Relaxed structures from a DFT study of gaseous LiBr; name: lithium bromide

They can include metastable forms and fragments. An ion may have rearranged or come apart. Learned potentials proposed many of the starting structures.

The neutral form of LiBr (1 Br and 1 Li atoms, singlet), relaxed in ωB97X-D3(BJ):
2
pbc="F F F"
Li 0.674 0.84 0.136
Br -0.674 -0.84 -0.136

The cation of LiBr (1 Br and 1 Li atoms, charge +1, doublet), relaxed in ωB97X-D3(BJ):
2
pbc="F F F"
Li 0.753 0.983 0.141
Br -0.753 -0.983 -0.141

The anion of LiBr (1 Br and 1 Li atoms, charge -1, doublet), relaxed in ωB97X-D3(BJ):
2
pbc="F F F"
Li 0.693 0.904 0.129
Br -0.693 -0.904 -0.129
